Relaxed point defects in LuY2Pt (Pna21)

Each is one defect in a periodic cell, named by the atoms that it adds and removes. Nearby atoms may have rearranged, and its site needn't be the most stable one. Unless it was free, the lattice is the bulk crystal's, which may come from another functional.

One interstitial H atom (HLu4Pt4Y8, net moment 1 μB), relaxed in r2SCAN with the lattice free:
17
Lattice="-0.0143 -6.3755 0.1793 -7.0617 -0.0152 0.0027 0.0035 0.262 -9.7042" pbc="T T T"
Lu -5.764 -4.946 -9.545
Lu -2.382 -4.053 -9.503
Pt -0.811 -5.792 -7.918
Y -6.876 -2.13 -7.8
Y -3.309 -0.65 -7.844
Pt -4.36 -3.297 -7.575
Y -5.87 -5.123 -5.932
Y -2.279 -4.182 -5.905
Lu -4.798 -1.914 -4.835
Lu -1.213 -0.99 -4.763
Pt -2.712 -2.689 -3.173
Pt -6.231 -0.299 -2.951
Y -0.265 -3.999 -2.913
Y -3.755 -5.417 -2.801
Y -4.717 -2.102 -1.202
Y -1.215 -1.088 -1.161
H -4.226 -4.283 -0.981
